Relaxed structures: LaTc on amorphous SiO2

The learned potential PET-MAD made the oxide and the electrode by melting and quenching. DFT then relaxed the atoms toward forces of 0.1 eV/Å.

A periodic stack of oxide and electrode (La24O68Si34Tc23), relaxed in r2SCAN:
149
Lattice="10.5 0 0 0 10.5 0 0 0 26.9448" pbc="T T T"
O 4.297 3.258 0.106
O 0.291 5.719 0.128
Si 7.283 9.365 0.154
O 6.778 7.853 0.494
O 2.035 7.598 0.639
O 5.365 5.581 0.878
Si 3.206 8.633 1.077
Si 5.063 4.043 1.274
O 9.147 4.129 1.429
O 6.504 3.336 1.511
Si 0.016 4.999 1.545
Si 5.822 7.007 1.496
O 7.652 10.142 1.513
O 4.469 7.864 1.735
O 1.338 4.13 1.888
O 2.697 9.714 2.158
Si 7.943 3.426 2.266
O 2.35 1.81 2.44
O 3.988 3.954 2.499
O 8.436 1.928 2.59
O 10.295 6.116 2.697
Si 2.472 3.39 2.767
Si 7.908 0.428 2.894
O 6.668 6.699 2.852
Si 2.381 0.389 3.215
O 7.658 4.303 3.602
O 9 10.037 3.647
O 6.624 0.568 3.887
O 1.006 0.068 3.971
Si 7.256 5.798 4.072
Si 10.18 6.592 4.237
O 2.171 3.653 4.336
O 3.499 0.545 4.375
O 0.14 8.124 4.382
Si 10.279 9.694 4.54
O 8.612 6.452 4.69
O 4.534 7.856 4.781
O 0.712 5.724 5.137
O 6.053 5.658 5.174
Si 6.584 0.585 5.524
Si 1.962 4.763 5.493
O 3.372 5.572 5.641
Si 4.708 6.439 5.617
Si 3.723 0.796 5.956
O 5.243 1.395 6.047
O 6.318 9.528 6.001
O 7.942 1.162 6.132
Si 4.929 8.732 6.122
O 10.007 9.994 6.102
O 10.435 2.018 6.489
O 3.769 9.764 6.617
O 2.555 1.55 6.741
O 1.656 4.018 6.892
Si 9.352 0.823 7.036
O 4.99 7.332 7.031
Si 1.267 2.46 7.31
La 1.202 9.327 8.172
O 1.104 2.415 8.891
La 7.018 3.942 9.015
La 4.309 7.222 9.689
La 1.681 4.802 9.772
Tc 0.72 8.336 10.138
La 9.744 1.003 10.371
La 8.585 7.443 10.404
La 5.573 0.87 10.808
Tc 6.881 2.908 11.161
Tc 4.487 4.388 11.151
Tc 6.3 5.875 11.32
Tc 1.004 6.551 11.964
La 2.572 9.38 12.263
Tc 7.281 9.513 12.293
Tc 3.313 5.988 12.423
Tc 5.35 7.737 12.394
Tc 9.688 9.352 12.433
La 9.154 4.468 12.712
Tc 8.036 1.282 12.911
La 2.181 2.844 13.065
Tc 10.34 0.771 13.707
La 5.49 3.932 14.179
Tc 1.794 5.332 14.36
La 7.396 7.216 14.409
La 0.197 7.552 14.595
La 5.839 0.157 14.723
Tc 8.716 2.575 14.966
Tc 1.587 10.054 15.036
La 3.781 7.564 15.326
Tc 3.28 1.236 15.406
Tc 0.006 4.323 15.627
Tc 0.988 2.104 15.755
Tc 8.084 5.227 15.976
La 9.096 10.422 16.349
Tc 6.91 3.022 16.612
Tc 5.828 5.712 16.863
La 2.931 3.981 17.038
Tc 5.033 1.548 17.095
La 0.394 6.847 17.686
La 2.24 10.357 18.108
La 9.34 2.948 18.34
La 7.036 7.886 18.319
Tc 3.937 6.706 18.359
Tc 7.045 0.699 18.604
La 5.98 4.107 19.165
O 9.202 6.982 19.363
Si 9.197 10.336 19.363
O 8.199 4.591 19.882
La 5.463 0.567 20.306
O 2.69 0.669 20.433
La 3.069 6.753 20.444
Si 8.999 5.847 20.459
O 1.001 2.801 20.767
O 0.005 5.265 20.941
O 9.565 9.687 20.96
Si 1.839 1.523 21.456
Si 0.167 3.843 21.7
O 8.317 6.473 21.808
O 9.232 3.212 21.998
O 0.729 0.718 22.37
O 6.635 2.8 22.376
Si 9.841 10.347 22.382
O 2.836 2.355 22.515
O 8.553 0.797 22.79
Si 8.189 2.337 22.823
O 6.285 7.728 22.938
O 3.482 7.552 23.028
O 0.901 4.026 23.137
O 3.294 4.981 23.246
Si 7.507 6.649 23.163
Si 2.421 3.598 23.466
O 6.78 5.266 23.595
O 9.874 9.307 23.639
Si 6.569 3.694 23.8
Si 4.932 7.967 23.764
Si 3.282 6.32 24.164
O 7.95 2.976 24.334
O 4.867 9.465 24.308
O 8.455 7.2 24.356
O 5.256 3.408 24.65
O 4.681 6.784 24.905
Si 9.34 8.456 24.901
O 2.658 3.219 25.017
O 2.068 6.333 25.199
O 4.136 1.153 25.467
Si 4.104 2.74 25.56
O 0.136 7.962 25.726
Si 4.675 10.184 25.748
O 8.454 9.289 25.988
Si 1.139 6.919 26.409
O 6.093 10.257 26.478
O 3.621 9.375 26.647

A periodic stack of oxide and electrode (La24O68Si34Tc23), relaxed in r2SCAN:
149
Lattice="10.5 0 0 0 10.5 0 0 0 27.7272" pbc="T T T"
O 5.351 1.354 0.169
O 5.672 8.358 0.227
O 8.106 7.675 0.781
Si 9.702 7.353 0.853
O 3.24 0.335 1.297
Si 6.876 8.625 1.282
O 7.02 10.272 1.396
Si 6.188 1.156 1.549
O 10.265 8.669 1.562
O 10.309 6.071 1.686
O 6.92 2.584 2.021
O 2.458 5.7 2.211
O 0.941 0.244 2.289
O 4.658 4.084 2.352
Si 2.485 0.507 2.706
O 5.1 1.379 2.814
Si 0.905 5.495 2.76
O 6.629 8.144 2.783
Si 10.39 9.661 2.789
Si 5.615 2.943 3.012
Si 3.822 5.307 3.039
O 0.603 3.939 3.157
O 9.019 10.359 3.322
O 2.246 1.935 3.466
O 4.875 6.457 3.463
O 3.119 9.948 3.778
Si 6.159 7.285 4.051
O 0.503 8.908 4.075
Si 0.963 2.696 4.159
O 0.762 6.307 4.157
O 3.198 4.78 4.41
O 10.066 1.904 4.517
O 5.806 3.37 4.562
Si 8.997 0.662 4.745
O 7.358 6.358 4.676
O 7.434 0.952 5.131
O 5.823 8.323 5.218
Si 3.337 10.12 5.392
O 4.546 0.737 5.472
O 1.62 3.146 5.601
Si 0.492 9.307 5.639
Si 0.467 6.284 5.734
Si 2.689 4.348 5.842
O 9.646 10.189 5.905
O 1.771 10.282 5.945
O 9.53 5.543 5.984
Si 6.078 0.811 6.08
Si 5.681 3.639 6.169
Si 7.909 5.938 6.176
O 0.471 7.822 6.365
O 3.787 8.95 6.427
O 1.741 5.53 6.497
O 4.117 4.042 6.63
O 6.827 4.71 6.582
Si 5.398 8.52 6.835
O 6.037 2.23 6.919
O 6.177 10.059 7.099
O 7.922 6.909 7.434
La 10.066 6.737 9.099
La 6.121 6.454 9.205
La 3.122 8.542 9.226
La 5.549 0.974 9.7
La 2.661 4.239 9.652
La 0.985 1.008 9.983
Tc 2.959 6.463 10.516
La 8.351 9.506 10.699
La 8.627 3.608 10.788
Tc 0.434 8.163 10.87
Tc 6.765 1.69 11.547
Tc 5.807 7.611 11.624
Tc 0.669 2.51 11.8
Tc 8.036 6.753 11.964
La 5.347 4.631 12.343
Tc 0.851 10.01 12.41
La 0.519 5.753 12.481
Tc 9.167 0.987 12.612
La 3.394 1.446 12.916
La 3.372 8.057 13.047
La 6.538 9.836 13.485
Tc 8.19 5.077 13.708
Tc 7.045 2.546 14.022
Tc 9.659 3.182 13.963
La 9.71 8.59 14.22
Tc 0.667 1.089 14.399
La 2.342 4.13 14.525
La 6.514 6.75 15.181
Tc 8.569 1.102 15.345
Tc 2.255 9.991 15.271
Tc 1.76 7.522 15.35
Tc 5.496 3.915 15.59
Tc 7.796 3.826 16.108
La 5.125 1.088 16.234
Tc 2.214 1.942 16.42
Tc 3.384 6.059 16.408
Tc 10.411 2.574 16.455
La 10.397 5.851 16.504
Tc 7.6 9.725 16.734
La 4.081 8.438 17.195
Tc 3.761 3.768 17.365
La 0.392 10.072 17.441
Tc 9.473 3.9 18.202
La 7.777 8.203 18.523
La 5.602 4.81 18.578
La 7.855 1.343 18.781
La 1.216 3.628 19.188
Si 0.404 8.763 20.452
O 7.95 10.14 20.5
O 0.684 10.45 20.772
O 7.132 7.775 21.173
O 1.783 8.17 21.227
O 9.686 8.444 21.599
Si 8.177 9.047 21.636
O 5.572 5.574 21.666
O 2.994 5.897 21.67
O 4.488 7.989 21.72
O 1.526 2.092 21.992
Si 5.882 7.178 22.005
Si 2.943 7.497 22.055
Si 0.947 0.566 22.221
O 3.749 3.5 22.273
Si 4.183 5.053 22.391
Si 2.378 3.02 23.025
O 7.744 9.367 23.188
O 10.189 0.484 23.311
O 1.9 10.2 23.277
O 1.487 4.311 23.478
O 6.277 7.279 23.574
O 2.787 7.541 23.69
O 4.315 5.455 23.961
Si 7.206 8.365 24.346
O 2.735 2.213 24.371
Si 0.673 10.182 24.398
Si 3.474 6.575 24.807
O 10.42 5.916 24.882
O 0.26 8.714 24.929
Si 1.142 4.848 24.992
O 8.418 7.599 25.094
Si 9.97 7.381 25.466
O 6.298 9.104 25.47
O 0.962 0.707 25.637
O 2.364 5.717 25.616
Si 1.859 2.069 25.737
O 0.988 3.461 25.872
O 4.313 7.421 25.886
Si 5.083 8.714 26.481
O 4.043 9.956 26.639
O 2.908 1.874 26.943
O 10.209 7.258 27.059
Si 3.868 0.754 27.603
